Relaxed structures from a DFT study of these cases:
- a Si vacancy with added H near the interface of SiO2 on Si(001) (model 3)
- a Si vacancy near the interface of SiO2 on Si(001) (model 3)

They can include metastable forms and reference structures, such as a clean host or a free molecule. Learned potentials proposed many of the starting structures, and made any amorphous part.

A periodic cell (H7O69Si132, charge -3), relaxed in r2SCAN:
208
Lattice="10.8886 0 0 0 10.8886 0 0.5359 0.1607 30.0152" pbc="T T T"
O 2.803 8.176 0.128
O 8.317 2.682 0.226
Si 1.65 7.092 0.62
Si 3.921 9.295 0.633
Si 1.288 1.279 0.737
Si 4.384 4.102 0.652
Si 7.241 1.554 0.785
Si 9.425 3.752 0.839
Si 7.449 7.369 0.78
Si 9.129 9.089 0.752
Si 2.803 5.398 1.856
Si 5.566 8.195 1.944
Si 2.826 0.012 1.973
Si 8.319 5.498 1.961
Si 0.077 8.194 1.97
Si 5.667 2.759 2.054
Si 8.285 10.827 2.098
Si 10.919 2.597 2.182
Si 4.223 1.367 3.331
Si 1.48 4.063 3.33
Si 4.211 6.748 3.27
Si 6.979 4.145 3.397
Si 9.706 6.767 3.377
Si 1.448 9.544 3.352
Si 6.832 9.544 3.416
Si 9.616 1.244 3.527
Si 2.84 8.129 4.64
Si 2.85 2.713 4.692
Si 0.149 5.406 4.739
Si 5.548 5.442 4.72
Si 8.269 8.138 4.685
Si 8.275 2.716 4.758
Si 0.133 10.82 4.818
Si 5.523 10.908 4.767
Si 1.496 1.349 6.091
Si 6.906 1.367 6.117
Si 9.664 4.046 6.101
Si 4.202 4.068 6.08
Si 1.507 6.785 6.073
Si 6.92 6.792 6.082
Si 4.165 9.493 6.066
Si 9.619 9.46 6.112
Si 8.283 5.409 7.435
Si 11.001 8.107 7.449
Si 5.546 8.152 7.434
Si 2.83 10.858 7.446
Si 5.555 2.723 7.46
Si 11.014 2.683 7.461
Si 2.844 5.424 7.455
Si 8.272 10.855 7.454
Si 4.192 1.347 8.791
Si 9.647 1.315 8.826
Si 1.478 4.048 8.814
Si 6.935 4.063 8.829
Si 9.648 6.746 8.817
Si 4.21 6.785 8.826
Si 1.462 9.49 8.806
Si 6.902 9.496 8.814
Si 5.555 10.902 10.148
Si 2.862 2.711 10.172
Si 8.292 2.68 10.188
Si 5.576 5.429 10.187
Si 10.986 5.365 10.185
Si 2.825 8.148 10.185
Si 8.245 8.082 10.156
Si 11.007 10.831 10.193
Si 1.522 1.317 11.52
Si 6.844 1.395 11.545
Si 4.277 4.013 11.55
Si 1.473 6.728 11.527
Si 9.604 9.439 11.503
Si 4.189 9.564 11.515
Si 9.609 4.056 11.594
Si 6.987 6.684 11.607
Si 5.598 8.189 12.787
Si 8.221 10.844 12.79
Si 11.044 2.666 12.851
Si 2.919 5.408 12.875
Si 10.891 7.991 12.861
Si 5.801 2.95 13.008
Si 2.88 10.917 12.96
Si 8.053 5.076 13.091
Si 9.565 1.321 14.1
Si 1.398 9.395 14.079
Si 4.325 1.49 14.245
Si 1.552 4.033 14.217
Si 4.242 6.925 14.185
Si 6.885 9.52 14.229
Si 9.534 6.614 14.269
H 6.716 5.152 15.077
Si 10.883 10.731 15.336
Si 8.307 2.83 15.37
Si 2.781 8.187 15.511
Si 5.626 0.084 15.619
Si 11.063 5.348 15.588
Si 8.274 8.164 15.593
Si 3.109 2.957 15.68
Si 5.679 5.965 15.77
O 1.082 0.824 16.081
Si 10.101 3.539 16.735
Si 7.383 1.227 16.817
Si 4.015 9.694 16.812
Si 4.204 4.63 16.852
Si 1.766 6.534 16.859
Si 9.404 9.75 16.851
Si 0.88 1.992 17.184
O 2.421 2.537 17.183
Si 6.904 7.273 17.304
O 2.962 5.559 17.438
O 8.356 10.895 17.408
H 3.112 10.608 17.569
H 9.724 3.92 18.12
O 5 3.978 18.133
O 6.836 2.019 18.175
O 1.076 7.197 18.197
O 9.988 9.001 18.215
Si 5.365 8.647 18.364
O 0.407 1.21 18.55
Si 6.335 3.403 18.82
O 7.534 4.505 18.901
O 9.555 6.44 18.944
Si 10.612 7.678 18.909
Si 7.965 6.069 19.096
O 5.948 9.913 19.27
O 4.736 7.619 19.526
Si 10.941 1.239 20.103
O 5.883 3.096 20.348
O 11.027 8.121 20.429
O 9.344 1.187 20.475
O 0.666 2.599 20.709
O 7.734 6.355 20.718
O 4.619 0.813 20.828
Si 5.634 10.449 20.75
O 0.691 10.776 20.762
O 3.273 3.027 20.974
Si 4.566 7.716 21.125
Si 4.727 2.383 21.199
O 1.586 4.985 21.412
Si 10.908 9.429 21.359
O 7.023 10.957 21.395
Si 1.797 3.364 21.549
O 3.045 7.298 21.508
Si 8.597 0.273 21.591
O 4.941 9.232 21.59
O 9.325 9.714 21.615
O 5.514 6.703 21.96
Si 7.015 6.141 22.143
Si 2.34 6.092 22.315
O 6.995 4.585 22.631
O 5.195 2.581 22.747
O 0.742 9.158 22.779
O 8.779 0.965 23.044
O 1.585 2.84 23.066
O 3.482 5.26 23.113
O 1.356 6.698 23.443
O 7.706 6.983 23.358
Si 6.21 3.526 23.578
H 2.049 3.266 23.793
Si 0.659 8.062 23.95
O 10.026 7.714 24.288
O 7.211 2.567 24.413
Si 8.097 1.212 24.476
Si 3.929 5.128 24.647
O 5.354 4.378 24.665
Si 8.57 7.215 24.702
O 7.186 10.809 24.905
O 2.756 4.218 25.315
O 4.046 6.585 25.324
O 1.363 8.632 25.273
O 9.313 1.438 25.518
O 8.688 5.811 25.522
O 7.953 8.375 25.664
O 5.436 8.833 25.722
Si 6.881 9.567 25.916
H 2.833 10.6 25.864
O 0.752 2.695 26.147
Si 4.544 7.663 26.426
Si 2.14 9.44 26.437
Si 10.153 2.233 26.641
Si 2.032 3.57 26.609
O 9.346 3.606 26.972
Si 8.957 5.185 26.995
O 3.244 8.4 27.054
O 3.114 2.611 27.322
O 5.284 4.143 27.414
O 6.924 10.192 27.412
O 5.4 6.824 27.525
O 1.084 9.961 27.544
O 1.621 4.78 27.583
O 5.357 1.432 27.737
O 10.18 6.021 27.68
O 7.592 5.345 27.835
O 10.353 1.185 27.863
Si 4.561 2.81 28.019
Si 6.009 5.433 28.112
Si 6.138 0.219 28.503
Si 0.565 5.515 28.568
Si 11.018 10.764 28.583
O 9.911 9.74 29.178
O 1.366 6.712 29.291
O 5.086 10.163 29.289
H 7.688 7.293 29.36
O 7.2 0.92 29.481
O 4.403 3.108 29.595
O 10.885 4.421 29.595
O 5.741 5.346 29.706
H 2.346 2.385 29.76
O 0.967 0.343 29.869

A periodic cell (H7O69Si132, charge -2, net moment 1 μB), relaxed in r2SCAN:
208
Lattice="10.8886 0 0 0 10.8886 0 0.5359 0.1607 30.0152" pbc="T T T"
O 2.828 8.169 0.141
O 8.337 2.682 0.235
Si 4.414 4.1 0.644
Si 1.674 7.081 0.616
Si 3.944 9.293 0.632
Si 1.305 1.265 0.723
Si 9.155 9.086 0.746
Si 7.26 1.548 0.777
Si 9.453 3.75 0.83
Si 7.472 7.36 0.766
Si 2.833 5.392 1.86
Si 5.594 8.186 1.943
Si 8.346 5.497 1.962
Si 0.107 8.188 1.972
Si 2.845 10.897 1.977
Si 5.691 2.754 2.058
Si 8.31 10.825 2.099
Si 0.059 2.593 2.179
Si 4.247 1.36 3.335
Si 1.508 4.057 3.33
Si 4.243 6.739 3.272
Si 7.011 4.139 3.399
Si 9.734 6.763 3.381
Si 1.475 9.539 3.357
Si 6.858 9.538 3.416
Si 9.647 1.239 3.524
Si 2.871 8.124 4.649
Si 2.877 2.709 4.703
Si 0.181 5.403 4.746
Si 5.583 5.437 4.726
Si 8.296 8.135 4.699
Si 8.312 2.709 4.767
Si 0.162 10.818 4.825
Si 5.551 10.9 4.774
Si 1.524 1.344 6.103
Si 6.936 1.363 6.118
Si 9.705 4.038 6.112
Si 4.238 4.063 6.083
Si 1.542 6.779 6.08
Si 6.951 6.785 6.093
Si 4.197 9.485 6.078
Si 9.649 9.463 6.119
Si 8.316 5.397 7.441
Si 0.144 8.106 7.447
Si 0.169 2.683 7.486
Si 5.586 2.716 7.468
Si 2.89 5.42 7.459
Si 5.578 8.143 7.451
Si 2.861 10.855 7.455
Si 8.303 10.863 7.462
Si 4.224 1.342 8.803
Si 9.666 1.328 8.84
Si 1.55 4.042 8.829
Si 6.963 4.056 8.837
Si 9.688 6.736 8.806
Si 4.247 6.77 8.848
Si 1.49 9.487 8.806
Si 6.933 9.503 8.817
Si 8.28 8.076 10.13
Si 2.936 2.712 10.214
Si 8.31 2.69 10.216
Si 5.621 5.411 10.217
Si 11.042 5.364 10.164
Si 2.855 8.145 10.184
Si 11.033 10.837 10.18
Si 5.576 10.893 10.159
Si 1.544 1.319 11.51
Si 1.52 6.718 11.52
Si 9.642 9.419 11.466
Si 4.207 9.553 11.524
Si 6.869 1.369 11.568
Si 4.374 3.995 11.636
Si 9.654 4.094 11.571
Si 7.031 6.703 11.597
Si 11.058 2.676 12.822
Si 10.942 8.011 12.832
Si 5.608 8.168 12.792
Si 8.231 10.774 12.753
Si 2.953 5.398 12.881
Si 2.865 10.898 12.956
Si 8.171 5.187 13.061
Si 5.814 2.798 13.155
Si 9.565 1.285 14.01
Si 1.403 9.408 14.082
Si 1.552 4.042 14.194
Si 9.582 6.691 14.243
Si 4.254 6.908 14.2
Si 6.875 9.507 14.232
Si 4.237 1.422 14.318
H 6.711 5.11 15.137
Si 8.157 2.702 15.204
Si 10.856 10.732 15.331
Si 11.043 5.359 15.54
Si 2.761 8.161 15.509
Si 8.256 8.161 15.594
Si 5.558 10.897 15.643
Si 3.035 2.965 15.713
Si 5.666 5.934 15.806
O 1.025 0.845 16.088
Si 9.926 3.576 16.563
Si 7.283 1.19 16.792
Si 9.366 9.756 16.841
Si 4.164 4.623 16.888
Si 1.727 6.522 16.858
Si 3.965 9.639 16.858
Si 0.721 2.041 17.139
O 2.239 2.644 17.185
Si 6.889 7.272 17.311
O 8.33 10.927 17.373
O 2.927 5.567 17.452
H 3.06 10.59 17.566
H 9.495 3.962 17.926
O 6.801 2.055 18.116
O 4.94 3.975 18.179
O 1.029 7.214 18.169
O 9.941 9.012 18.207
Si 5.352 8.635 18.402
O 11.116 1.305 18.511
Si 6.296 3.404 18.834
O 7.483 4.515 18.919
O 9.526 6.44 18.938
Si 10.572 7.688 18.901
Si 7.936 6.074 19.11
O 5.918 9.92 19.288
O 4.771 7.588 19.562
Si 10.87 1.281 20.087
O 5.875 3.044 20.353
O 10.998 8.136 20.41
O 9.289 1.235 20.509
O 0.653 2.617 20.682
O 7.711 6.369 20.724
O 0.639 10.798 20.683
Si 5.605 10.448 20.778
O 4.575 0.799 20.861
O 3.26 3.037 20.976
Si 4.701 2.372 21.217
Si 4.569 7.701 21.159
Si 10.88 9.458 21.324
O 1.564 4.993 21.409
O 6.99 10.971 21.418
Si 1.778 3.371 21.541
O 3.039 7.293 21.505
Si 8.564 0.289 21.612
O 4.932 9.221 21.614
O 9.299 9.735 21.592
O 5.511 6.698 22.011
Si 7.017 6.138 22.162
Si 2.315 6.1 22.315
O 7 4.576 22.63
O 0.734 9.2 22.735
O 5.176 2.589 22.759
O 8.765 0.956 23.071
O 1.556 2.837 23.052
O 3.448 5.265 23.12
O 1.324 6.733 23.421
O 7.739 6.975 23.358
Si 6.202 3.53 23.582
H 2.034 3.246 23.78
Si 0.66 8.116 23.922
O 10.03 7.798 24.301
O 7.193 2.567 24.427
Si 8.078 1.212 24.498
Si 3.917 5.129 24.646
O 5.353 4.402 24.657
Si 8.593 7.233 24.703
O 7.167 10.807 24.92
O 1.404 8.697 25.219
O 2.764 4.19 25.31
O 4.019 6.579 25.337
O 9.291 1.441 25.546
O 8.751 5.828 25.515
O 7.934 8.363 25.672
O 5.42 8.831 25.731
Si 6.869 9.558 25.921
H 2.869 10.636 25.906
O 0.753 2.679 26.154
Si 4.524 7.662 26.431
Si 2.152 9.467 26.424
Si 2.033 3.558 26.606
Si 10.15 2.236 26.652
O 9.361 3.62 26.985
Si 8.973 5.199 26.992
O 3.226 8.404 27.057
O 3.112 2.609 27.342
O 5.284 4.142 27.413
O 6.926 10.179 27.421
O 5.379 6.826 27.536
O 1.07 9.967 27.521
O 1.62 4.786 27.561
O 5.367 1.432 27.737
O 10.179 6.032 27.714
O 7.59 5.366 27.801
O 10.348 1.195 27.884
Si 4.566 2.808 28.018
Si 6.01 5.437 28.097
Si 6.149 0.22 28.498
Si 0.581 5.513 28.563
Si 11.022 10.766 28.573
O 9.922 9.737 29.178
O 1.39 6.702 29.295
H 7.721 7.29 29.345
O 5.097 10.171 29.296
O 7.215 0.918 29.478
O 4.425 3.102 29.601
O 10.923 4.408 29.595
H 2.369 2.368 29.749
O 5.77 5.341 29.7
O 0.983 0.326 29.864

A periodic cell (H7O69Si132, net moment 1 μB), relaxed in r2SCAN:
208
Lattice="10.8886 0 0 0 10.8886 0 0.5359 0.1607 30.0152" pbc="T T T"
O 8.358 2.678 0.248
O 2.852 8.161 0.157
Si 4.443 4.094 0.638
Si 1.698 7.072 0.616
Si 3.965 9.288 0.635
Si 1.327 1.25 0.717
Si 9.178 9.075 0.744
Si 7.281 1.542 0.776
Si 9.479 3.741 0.833
Si 7.497 7.345 0.766
Si 2.861 5.384 1.857
Si 5.62 8.177 1.939
Si 8.372 5.487 1.968
Si 0.131 8.181 1.973
Si 2.866 10.888 1.982
Si 5.718 2.749 2.063
Si 8.334 10.815 2.095
Si 0.086 2.58 2.177
Si 4.272 1.351 3.332
Si 1.536 4.046 3.322
Si 4.27 6.73 3.267
Si 7.04 4.129 3.407
Si 9.762 6.754 3.379
Si 1.5 9.53 3.359
Si 6.884 9.527 3.409
Si 9.675 1.225 3.518
Si 2.901 8.115 4.645
Si 2.902 2.701 4.697
Si 0.212 5.393 4.737
Si 5.608 5.431 4.723
Si 8.323 8.127 4.691
Si 8.351 2.696 4.767
Si 0.189 10.809 4.823
Si 5.578 10.889 4.767
Si 1.555 1.333 6.098
Si 6.965 1.351 6.109
Si 9.754 4.023 6.11
Si 4.261 4.054 6.077
Si 1.571 6.768 6.07
Si 6.982 6.775 6.085
Si 4.228 9.474 6.073
Si 9.675 9.452 6.11
Si 8.351 5.378 7.419
Si 0.175 8.097 7.431
Si 5.609 8.13 7.444
Si 2.891 10.844 7.447
Si 8.335 10.857 7.449
Si 0.223 2.675 7.496
Si 5.61 2.703 7.454
Si 2.917 5.414 7.454
Si 4.255 1.332 8.795
Si 9.701 1.318 8.826
Si 6.992 4.042 8.81
Si 9.723 6.711 8.775
Si 4.266 6.766 8.84
Si 1.518 9.477 8.789
Si 6.962 9.498 8.8
Si 1.618 4.028 8.854
Si 8.335 8.074 10.081
Si 5.584 10.865 10.146
Si 8.322 2.669 10.19
Si 0.201 5.37 10.152
Si 5.649 5.392 10.189
Si 2.875 8.141 10.174
Si 0.181 10.834 10.161
Si 3.017 2.693 10.255
Si 9.697 9.385 11.425
Si 1.57 1.316 11.502
Si 6.933 1.293 11.541
Si 9.71 4.04 11.52
Si 1.571 6.702 11.52
Si 6.994 6.768 11.523
Si 4.214 9.549 11.523
Si 4.476 4.011 11.697
Si 8.261 10.679 12.716
Si 11.079 2.652 12.824
Si 11.009 8.031 12.813
Si 5.591 8.168 12.804
Si 2.994 5.389 12.899
Si 8.386 5.434 12.863
Si 2.888 10.912 12.949
Si 5.877 2.628 13.207
Si 9.56 1.229 13.939
Si 1.429 9.439 14.102
Si 1.551 4.053 14.172
Si 4.261 6.899 14.226
Si 6.868 9.493 14.233
Si 9.64 6.789 14.302
Si 4.197 1.402 14.428
Si 7.987 2.576 14.996
H 6.683 5.056 15.221
Si 10.834 10.729 15.343
Si 11.029 5.351 15.521
Si 2.746 8.142 15.522
Si 8.216 8.172 15.632
Si 5.501 10.816 15.679
Si 2.949 3.006 15.77
Si 5.651 5.926 15.853
O 0.958 0.888 16.096
Si 9.725 3.605 16.368
Si 7.182 1.173 16.762
Si 4.126 4.637 16.948
Si 1.685 6.527 16.878
Si 3.913 9.593 16.921
Si 9.333 9.776 16.852
Si 0.545 2.089 17.108
O 2.027 2.774 17.173
O 8.32 0.11 17.307
Si 6.869 7.267 17.352
O 2.896 5.6 17.481
H 3.003 10.587 17.559
H 9.153 4.028 17.66
O 6.772 2.126 18.023
O 0.969 7.261 18.139
O 4.899 3.999 18.234
O 9.874 9.036 18.219
O 10.925 1.405 18.482
Si 5.333 8.632 18.461
Si 6.266 3.412 18.861
O 9.5 6.445 18.929
Si 10.524 7.712 18.916
O 7.449 4.524 18.961
Si 7.919 6.075 19.163
O 5.89 9.934 19.311
O 4.788 7.563 19.594
Si 10.807 1.326 20.086
O 5.872 2.966 20.35
O 10.968 8.16 20.405
O 9.243 1.286 20.553
O 0.66 2.636 20.639
O 0.592 10.821 20.602
O 7.708 6.385 20.757
Si 5.583 10.445 20.823
O 4.532 0.777 20.899
O 3.259 3.048 20.97
Si 4.679 2.353 21.245
Si 4.565 7.679 21.2
Si 10.861 9.496 21.312
O 1.549 4.999 21.405
O 6.966 10.982 21.44
Si 1.771 3.38 21.534
O 3.029 7.285 21.502
O 4.932 9.2 21.638
O 9.282 9.765 21.585
Si 8.538 0.313 21.652
O 5.505 6.673 22.04
Si 7.016 6.129 22.204
Si 2.288 6.106 22.325
O 7.003 4.559 22.632
O 0.739 9.245 22.706
O 5.169 2.59 22.772
O 1.536 2.821 23.03
O 8.748 0.959 23.11
O 3.414 5.271 23.134
O 1.288 6.767 23.4
O 7.738 6.969 23.386
Si 6.196 3.528 23.602
H 1.999 3.218 23.775
Si 0.654 8.164 23.904
O 10.016 7.871 24.278
Si 8.061 1.213 24.541
O 7.174 2.567 24.456
O 5.345 4.421 24.653
Si 3.899 5.129 24.657
Si 8.611 7.252 24.718
O 7.151 10.804 24.943
O 1.416 8.737 25.192
O 2.762 4.166 25.311
O 3.997 6.577 25.351
O 8.817 5.848 25.519
O 9.272 1.443 25.586
O 7.932 8.358 25.695
O 5.415 8.824 25.747
Si 6.862 9.549 25.94
H 2.889 10.656 25.918
O 0.754 2.664 26.168
Si 4.507 7.661 26.442
Si 2.157 9.488 26.416
Si 2.033 3.547 26.613
Si 10.148 2.241 26.676
O 9.375 3.634 27.008
Si 8.99 5.214 27
O 3.209 8.411 27.06
O 3.113 2.609 27.363
O 5.288 4.14 27.417
O 6.932 10.166 27.441
O 1.065 9.982 27.507
O 1.619 4.786 27.555
O 5.355 6.825 27.555
O 5.379 1.431 27.741
O 7.588 5.39 27.776
O 10.179 6.041 27.758
O 10.348 1.208 27.918
Si 4.575 2.805 28.021
Si 6.013 5.44 28.091
Si 6.158 0.221 28.502
Si 0.596 5.511 28.57
Si 11.03 10.769 28.574
O 9.938 9.731 29.186
O 1.414 6.693 29.306
H 7.75 7.264 29.349
O 5.105 10.18 29.312
O 7.224 0.916 29.489
O 4.449 3.091 29.612
O 10.959 4.403 29.615
O 5.798 5.334 29.703
H 2.398 2.356 29.753
O 1 0.309 29.872

A periodic cell (H7O69Si132, charge +1), relaxed in r2SCAN:
208
Lattice="10.8886 0 0 0 10.8886 0 0.5359 0.1607 30.0152" pbc="T T T"
O 2.846 8.158 0.161
O 8.351 2.676 0.251
Si 4.435 4.091 0.632
Si 1.69 7.069 0.611
Si 3.958 9.285 0.632
Si 1.317 1.244 0.714
Si 9.168 9.069 0.739
Si 7.274 1.539 0.772
Si 9.473 3.738 0.832
Si 7.487 7.338 0.765
Si 2.854 5.38 1.853
Si 5.611 8.172 1.936
Si 8.361 5.482 1.971
Si 0.122 8.177 1.968
Si 2.858 10.884 1.98
Si 5.709 2.745 2.06
Si 8.326 10.81 2.091
Si 0.079 2.577 2.176
Si 4.267 1.347 3.329
Si 1.53 4.043 3.317
Si 4.261 6.725 3.262
Si 7.029 4.119 3.41
Si 9.755 6.75 3.376
Si 1.491 9.524 3.355
Si 6.878 9.522 3.404
Si 9.669 1.217 3.513
Si 2.894 8.111 4.64
Si 2.894 2.696 4.692
Si 0.206 5.388 4.731
Si 5.595 5.428 4.722
Si 8.316 8.124 4.686
Si 8.346 2.686 4.764
Si 0.182 10.804 4.819
Si 5.572 10.884 4.762
Si 1.551 1.326 6.091
Si 6.96 1.338 6.109
Si 4.248 4.048 6.076
Si 9.75 4.016 6.101
Si 1.563 6.763 6.065
Si 6.976 6.771 6.077
Si 9.669 9.444 6.106
Si 4.222 9.469 6.066
Si 5.603 2.697 7.445
Si 8.345 5.372 7.404
Si 0.173 8.096 7.427
Si 5.603 8.125 7.436
Si 2.887 10.839 7.44
Si 0.216 2.667 7.487
Si 2.903 5.413 7.455
Si 8.334 10.846 7.451
Si 4.251 1.327 8.786
Si 9.703 1.31 8.82
Si 6.989 4.037 8.793
Si 9.716 6.7 8.763
Si 4.259 6.766 8.832
Si 1.516 9.473 8.787
Si 6.952 9.487 8.801
Si 1.607 4.013 8.852
Si 0.203 5.383 10.147
Si 8.351 8.072 10.074
Si 5.577 10.864 10.141
Si 3.013 2.687 10.246
Si 8.309 2.658 10.17
Si 5.637 5.378 10.166
Si 2.877 8.143 10.173
Si 0.186 10.833 10.16
Si 9.703 9.383 11.425
Si 1.577 1.313 11.502
Si 6.937 1.286 11.534
Si 9.719 3.998 11.509
Si 1.58 6.697 11.523
Si 6.947 6.776 11.51
Si 4.213 9.552 11.524
Si 4.468 4.01 11.683
Si 8.514 5.566 12.743
Si 8.268 10.679 12.714
Si 11.1 2.648 12.836
Si 11.024 8.035 12.804
Si 5.585 8.183 12.82
Si 3.003 5.389 12.904
Si 2.898 10.92 12.952
Si 5.876 2.635 13.175
Si 9.57 1.223 13.936
Si 1.44 9.442 14.113
Si 1.563 4.057 14.18
Si 4.266 6.898 14.236
Si 6.88 9.501 14.235
Si 4.211 1.418 14.433
Si 9.656 6.806 14.352
Si 8.018 2.582 14.995
H 6.703 5.069 15.214
Si 10.845 10.734 15.35
Si 11.047 5.347 15.539
Si 2.758 8.15 15.531
Si 8.209 8.186 15.653
Si 5.513 10.826 15.675
Si 2.96 3.014 15.783
Si 5.672 5.935 15.854
O 0.97 0.903 16.084
Si 9.738 3.603 16.386
Si 7.189 1.18 16.773
Si 1.7 6.54 16.893
Si 3.921 9.609 16.924
Si 9.348 9.786 16.867
Si 4.143 4.645 16.954
Si 0.56 2.083 17.125
O 2.039 2.777 17.182
O 8.33 0.121 17.305
Si 6.873 7.268 17.373
O 2.914 5.612 17.478
H 3.007 10.61 17.544
H 9.142 4.027 17.664
O 6.782 2.144 18.017
O 0.978 7.271 18.146
O 4.916 4.013 18.236
O 9.886 9.041 18.225
O 10.937 1.383 18.482
Si 5.335 8.645 18.472
Si 6.278 3.421 18.875
O 9.51 6.453 18.929
Si 10.535 7.72 18.934
O 7.464 4.529 18.966
Si 7.934 6.078 19.185
O 5.893 9.947 19.309
O 4.778 7.573 19.588
Si 10.818 1.324 20.095
O 5.879 2.962 20.352
O 10.978 8.168 20.417
O 9.254 1.289 20.554
O 0.672 2.645 20.617
O 0.605 10.823 20.614
O 7.723 6.388 20.772
Si 5.59 10.451 20.83
O 4.536 0.779 20.901
O 3.266 3.053 20.961
Si 4.563 7.68 21.201
Si 4.68 2.355 21.252
Si 10.871 9.502 21.332
O 1.557 5.006 21.393
O 6.976 10.988 21.433
Si 1.777 3.387 21.526
O 3.028 7.291 21.503
O 4.945 9.198 21.635
O 9.291 9.772 21.591
Si 8.546 0.32 21.659
O 5.504 6.664 22.021
Si 7.014 6.126 22.216
Si 2.288 6.109 22.326
O 7.003 4.555 22.633
O 0.746 9.248 22.724
O 5.167 2.592 22.776
O 1.533 2.821 23.015
O 8.749 0.969 23.113
O 3.413 5.272 23.134
O 1.282 6.763 23.397
O 7.718 6.971 23.4
Si 6.194 3.529 23.61
H 1.99 3.21 23.768
Si 0.648 8.156 23.914
O 10.005 7.863 24.266
Si 8.057 1.212 24.546
O 7.169 2.565 24.463
O 5.343 4.426 24.655
Si 3.893 5.129 24.66
Si 8.605 7.25 24.726
O 7.151 10.799 24.939
O 1.399 8.714 25.213
O 2.758 4.161 25.309
O 3.986 6.576 25.356
O 8.811 5.845 25.523
O 9.266 1.438 25.594
O 7.936 8.358 25.706
O 5.415 8.817 25.74
Si 6.86 9.546 25.938
H 2.868 10.652 25.904
O 0.747 2.661 26.164
Si 4.504 7.66 26.442
Si 2.15 9.482 26.42
Si 2.026 3.544 26.61
Si 10.144 2.239 26.679
O 9.373 3.631 27.016
Si 8.983 5.21 27.003
O 3.214 8.417 27.066
O 3.102 2.606 27.367
O 5.276 4.139 27.421
O 6.923 10.165 27.44
O 1.067 9.978 27.521
O 1.609 4.782 27.554
O 5.351 6.825 27.557
O 5.371 1.431 27.743
O 7.581 5.383 27.782
O 10.168 6.039 27.766
O 10.348 1.209 27.926
Si 4.564 2.803 28.019
Si 6.005 5.439 28.089
Si 6.151 0.219 28.498
Si 0.588 5.509 28.567
Si 11.024 10.766 28.576
O 9.927 9.727 29.185
O 1.409 6.692 29.303
O 5.101 10.18 29.316
H 7.738 7.251 29.35
O 7.217 0.912 29.49
O 4.439 3.086 29.614
O 10.958 4.408 29.626
H 2.388 2.347 29.747
O 5.79 5.332 29.705
O 0.982 0.299 29.889
